Relaxed structures: Pmmn Cu3Sn(100) on P42/mnm TaO2(110)

3 cells of Cu3Sn(100) on 4 of TaO2(110), with [010] along [001]; the film is strained by +4.5% and −1.9% in the plane and −0.8% along its normal. The learned potential PET-MAD placed the film on the substrate, for up to three pairs of terminations. DFT then relaxed up to 6 Å on each side of the interface, with the rest of the substrate held and the rest of the film rigid, and the same atoms of each slab alone.

The interface (54 Cu, 64 O, 18 Sn and 32 Ta atoms), relaxed in r2SCAN+rVV10:
168
Lattice="5.7068 0 0 0 13.9951 0 0 0 40.32" pbc="T T F"
O 0.005 0.003 7.363
O 2.859 0.003 7.363
O 0.005 7.001 7.363
O 2.859 7.001 7.363
O 1.433 2.078 8.495
O 4.286 2.078 8.495
O 1.432 4.9 8.477
O 4.286 4.9 8.477
O 1.433 9.075 8.495
O 4.286 9.075 8.495
O 1.432 11.897 8.477
O 4.286 11.897 8.477
Ta 1.433 6.985 8.616
Ta 4.286 6.985 8.616
Ta 1.433 13.983 8.616
Ta 4.286 13.983 8.616
Ta 0.011 3.491 8.935
Ta 2.865 3.491 8.935
Ta 0.011 10.488 8.935
Ta 2.865 10.488 8.935
O 0.003 6.989 10.105
O 2.856 6.989 10.105
O 0.003 13.986 10.105
O 2.856 13.986 10.105
O 2.853 3.501 10.782
O 5.706 3.501 10.782
O 2.853 10.499 10.782
O 5.706 10.499 10.782
Ta 0 -0.001 12.245
Ta 2.853 -0.001 12.245
O 1.423 1.504 12.184
O 4.277 1.504 12.184
O 1.426 5.492 12.188
O 4.28 5.492 12.188
Ta 0 6.996 12.245
Ta 2.853 6.996 12.245
O 1.423 8.502 12.184
O 4.277 8.502 12.184
O 1.426 12.49 12.188
O 4.28 12.49 12.188
Ta 1.429 3.498 12.325
Ta 4.282 3.498 12.325
Ta 1.429 10.495 12.325
Ta 4.282 10.495 12.325
O 0 3.499 13.773
O 2.853 3.499 13.773
O 0 10.496 13.773
O 2.853 10.496 13.773
O 0 0 14.27
O 2.853 0 14.27
O 0 6.997 14.27
O 2.853 6.997 14.27
O 4.234 1.926 15.749
O 1.451 2.066 15.738
O 1.4 4.933 15.748
O 4.328 5.072 15.747
O 4.306 9.057 15.732
Ta 0.125 10.505 15.748
O 4.258 11.937 15.728
O 1.472 12.074 15.736
Ta 1.347 0.095 15.815
Ta 2.969 3.513 15.758
Ta 5.588 3.489 15.752
Ta 1.526 6.904 15.847
Ta 4.195 7.095 15.839
O 1.38 8.913 15.753
Ta 2.734 10.482 15.752
Ta 4.356 13.897 15.819
O 0.006 0.013 17.349
O 2.842 0.002 17.256
O 5.703 6.992 17.278
O 2.87 6.982 17.403
O 0.033 3.495 17.729
O 2.817 3.515 17.731
O 2.934 10.498 17.71
O 5.635 10.512 17.708
O 1.386 12.466 19.047
O 1.399 1.539 19.086
O 4.252 1.489 19.118
O 1.463 8.511 19.119
Ta 1.432 10.471 19.098
O 4.259 12.523 19.134
Ta 1.418 3.541 19.198
Ta 4.282 3.463 19.16
O 4.319 5.442 19.152
O 1.458 5.498 19.179
O 4.321 8.56 19.155
Ta 4.29 10.55 19.188
Ta 2.737 0.007 19.287
Ta 0.023 7.008 19.322
Ta 5.702 0.007 19.432
Ta 2.984 7.008 19.515
O 2.818 10.588 20.532
O 2.86 3.414 20.584
O 5.693 3.463 20.613
O 0.044 10.504 20.559
Cu 1.574 7.006 21.832
Cu 4.822 7.044 21.913
Cu 1.16 13.94 21.866
Sn 3.935 13.922 22.011
Cu 5.487 2.067 22.14
Cu 2.493 2.152 22.211
Cu 0.35 9.254 22.194
Cu 5.448 11.744 22.202
Cu 0.309 4.838 22.256
Sn 3.241 5.059 22.326
Sn 3.22 9.028 22.342
Cu 2.443 11.705 22.325
Cu 3.674 3.098 24.217
Cu 4.839 10.242 24.22
Cu 2.303 0.838 24.254
Cu 4.975 0.871 24.303
Sn 0.8 3.08 24.294
Sn 0.511 7.846 24.328
Cu 1.994 10.203 24.309
Cu 3.689 12.465 24.305
Sn 0.81 12.574 24.34
Cu 4.918 5.452 24.37
Cu 1.762 5.555 24.362
Cu 3.417 7.433 24.45
Cu 0.702 0.28 26.421
Cu 2.202 2.326 26.413
Cu 4.912 2.361 26.4
Sn 3.468 4.691 26.442
Sn 3.509 9.318 26.418
Cu 0.652 9.563 26.411
Cu 2.189 11.648 26.426
Cu 4.924 11.649 26.402
Sn 3.559 0.018 26.48
Cu 0.62 4.804 26.453
Cu 2.039 6.967 26.474
Cu 4.885 6.952 26.487
Sn 0.665 3.154 28.502
Sn 0.665 7.819 28.502
Sn 0.665 12.484 28.502
Cu 4.961 0.85 28.56
Cu 2.071 0.85 28.56
Cu 3.518 3 28.594
Cu 2.071 5.515 28.56
Cu 4.961 5.515 28.56
Cu 3.518 7.666 28.594
Cu 2.071 10.18 28.56
Cu 4.961 10.18 28.56
Cu 3.518 12.331 28.594
Cu 0.659 0.096 30.628
Cu 0.659 4.761 30.628
Cu 0.659 9.426 30.628
Sn 3.515 0.094 30.692
Cu 1.997 2.385 30.664
Cu 5.035 2.382 30.663
Sn 3.515 4.759 30.692
Cu 1.997 7.05 30.664
Cu 5.035 7.048 30.663
Sn 3.515 9.424 30.692
Cu 1.997 11.715 30.664
Cu 5.035 11.713 30.663
Cu 3.519 2.917 32.638
Cu 3.519 7.582 32.638
Cu 3.519 12.247 32.638
Cu 1.973 0.816 32.703
Cu 5.061 0.813 32.705
Cu 1.973 5.481 32.703
Cu 5.061 5.478 32.705
Cu 1.973 10.146 32.703
Cu 5.061 10.143 32.705
Sn 0.659 3.134 33.027
Sn 0.659 7.799 33.027
Sn 0.659 12.464 33.027

The strained slab of Pmmn Cu3Sn(100) alone (54 Cu and 18 Sn atoms), relaxed in r2SCAN+rVV10:
72
Lattice="5.7068 0 0 0 13.9951 0 0 0 25.6" pbc="T T F"
Sn 3.517 0.02 7.266
Sn 3.517 4.685 7.264
Sn 3.518 9.344 7.263
Cu 2.208 2.346 7.59
Cu 4.826 2.346 7.59
Cu 2.206 7.005 7.59
Cu 4.829 7.005 7.59
Cu 2.213 11.667 7.59
Cu 4.822 11.667 7.59
Cu 0.664 0.294 7.662
Cu 0.665 4.943 7.66
Cu 0.664 9.609 7.659
Cu 2.197 0.802 9.632
Cu 4.838 0.802 9.632
Sn 0.664 3.1 9.594
Cu 2.195 5.465 9.632
Cu 4.84 5.465 9.632
Sn 0.664 7.765 9.592
Cu 2.194 10.13 9.632
Cu 4.841 10.13 9.632
Sn 0.664 12.433 9.585
Cu 3.517 3.087 9.666
Cu 3.518 7.75 9.665
Cu 3.517 12.416 9.665
Cu 0.664 0.194 11.696
Cu 2.126 2.314 11.733
Cu 4.909 2.314 11.734
Cu 0.664 4.862 11.698
Cu 2.126 6.98 11.733
Cu 4.909 6.981 11.733
Cu 0.664 9.524 11.697
Cu 2.121 11.645 11.73
Cu 4.914 11.646 11.73
Sn 3.517 0.007 11.812
Sn 3.517 4.673 11.812
Sn 3.517 9.339 11.812
Sn 0.665 3.147 13.812
Sn 0.665 7.812 13.812
Sn 0.665 12.478 13.812
Cu 2.071 0.844 13.87
Cu 4.961 0.844 13.87
Cu 3.519 2.994 13.904
Cu 2.071 5.509 13.87
Cu 4.961 5.509 13.87
Cu 3.519 7.659 13.904
Cu 2.071 10.174 13.87
Cu 4.961 10.174 13.87
Cu 3.519 12.324 13.904
Cu 0.66 0.089 15.938
Cu 0.66 4.754 15.938
Cu 0.66 9.419 15.938
Sn 3.515 0.087 16.001
Cu 1.997 2.378 15.974
Cu 5.035 2.376 15.973
Sn 3.515 4.753 16.001
Cu 1.997 7.044 15.974
Cu 5.035 7.041 15.973
Sn 3.515 9.418 16.001
Cu 1.997 11.709 15.974
Cu 5.035 11.706 15.973
Cu 3.519 2.91 17.948
Cu 3.519 7.575 17.948
Cu 3.519 12.24 17.948
Cu 1.973 0.81 18.013
Cu 5.061 0.806 18.015
Cu 1.973 5.475 18.013
Cu 5.061 5.471 18.015
Cu 1.973 10.14 18.013
Cu 5.061 10.137 18.015
Sn 0.66 3.128 18.337
Sn 0.66 7.793 18.337
Sn 0.66 12.458 18.337
